Relaxed surfaces of Eu2Cu3P4 (P-4m2)

Miller indices refer to the conventional cell with roughly a = 4.0 Å, c = 9.5 Å. A slab's termination, or an adsorbate's site, needn't be the most stable one. Unless it was free, the lattice is the bulk crystal's, which may come from another functional.

A (001) slab with H added as an adsorbate (6 Cu, 4 Eu, 1 H and 8 P atoms, net moment 26.8 μB), relaxed in RPBE with the first 13 atoms held:
19
Lattice="5.7601 0 0 0 5.7601 0 0 0 25.1806" pbc="T T F"
Cu 2.88 0 6.879
P 1.414 1.467 7.731
P 4.347 4.294 7.731
Eu 4.399 1.519 8.778
Eu 1.361 4.241 8.778
P 1.475 1.405 10.019
P 4.285 4.355 10.019
Cu 0 0 11.34
Cu 2.88 0 11.34
Cu 0 2.88 11.341
Cu 2.88 2.88 11.34
P 4.355 1.475 12.661
P 1.405 4.285 12.661
Eu 1.511 1.381 14.038
Eu 4.261 4.391 14.038
P 4.382 1.502 14.9
P 1.402 4.282 14.905
Cu 0.034 2.914 16.184
H 5.624 2.744 17.691

A (001) slab with H added as an adsorbate (6 Cu, 4 Eu, 1 H and 8 P atoms, net moment 26.3 μB), relaxed in RPBE with the first 13 atoms held:
19
Lattice="5.7601 0 0 0 5.7601 0 0 0 25.1806" pbc="T T F"
Cu 2.88 0 6.879
P 1.414 1.467 7.731
P 4.347 4.294 7.731
Eu 4.399 1.519 8.778
Eu 1.361 4.241 8.778
P 1.475 1.405 10.019
P 4.285 4.355 10.019
Cu 0 0 11.34
Cu 2.88 0 11.34
Cu 0 2.88 11.341
Cu 2.88 2.88 11.34
P 4.355 1.475 12.661
P 1.405 4.285 12.661
Eu 1.477 1.41 13.914
Eu 4.354 4.483 14.057
P 1.554 4.38 14.939
H 3.493 1.948 15.928
P 4.695 1.137 16.069
Cu 0.258 2.918 16.077

A (001) slab with CH3 added as an adsorbate (1 C, 6 Cu, 4 Eu, 3 H and 8 P atoms, net moment 26.8 μB), relaxed in RPBE with the first 13 atoms held:
22
Lattice="5.7601 0 0 0 5.7601 0 0 0 25.1806" pbc="T T F"
Cu 2.88 0 6.879
P 1.414 1.467 7.731
P 4.347 4.294 7.731
Eu 4.399 1.519 8.778
Eu 1.361 4.241 8.778
P 1.475 1.405 10.019
P 4.285 4.355 10.019
Cu 0 0 11.34
Cu 2.88 0 11.34
Cu 0 2.88 11.341
Cu 2.88 2.88 11.34
P 4.355 1.475 12.661
P 1.405 4.285 12.661
Eu 1.501 1.378 14.036
Eu 4.258 4.382 14.036
P 4.374 1.494 14.902
P 1.386 4.266 14.902
Cu 5.759 2.88 16.223
C 0.007 2.878 18.183
H 0.916 2.368 18.539
H 4.884 2.353 18.574
H 0.013 3.912 18.558

A (001) slab (6 Cu, 4 Eu and 8 P atoms, net moment 27 μB), relaxed in RPBE with the first 13 atoms held:
18
Lattice="5.7601 0 0 0 5.7601 0 0 0 25.1806" pbc="T T F"
Cu 2.88 0 6.879
P 1.414 1.467 7.731
P 4.347 4.294 7.731
Eu 4.399 1.519 8.778
Eu 1.361 4.241 8.778
P 1.475 1.405 10.019
P 4.285 4.355 10.019
Cu 0 0 11.34
Cu 2.88 0 11.34
Cu 0 2.88 11.341
Cu 2.88 2.88 11.34
P 4.355 1.475 12.661
P 1.405 4.285 12.661
Eu 1.519 1.361 13.898
Eu 4.241 4.399 13.898
P 4.29 1.41 14.95
P 1.47 4.35 14.95
Cu 0 2.88 15.793
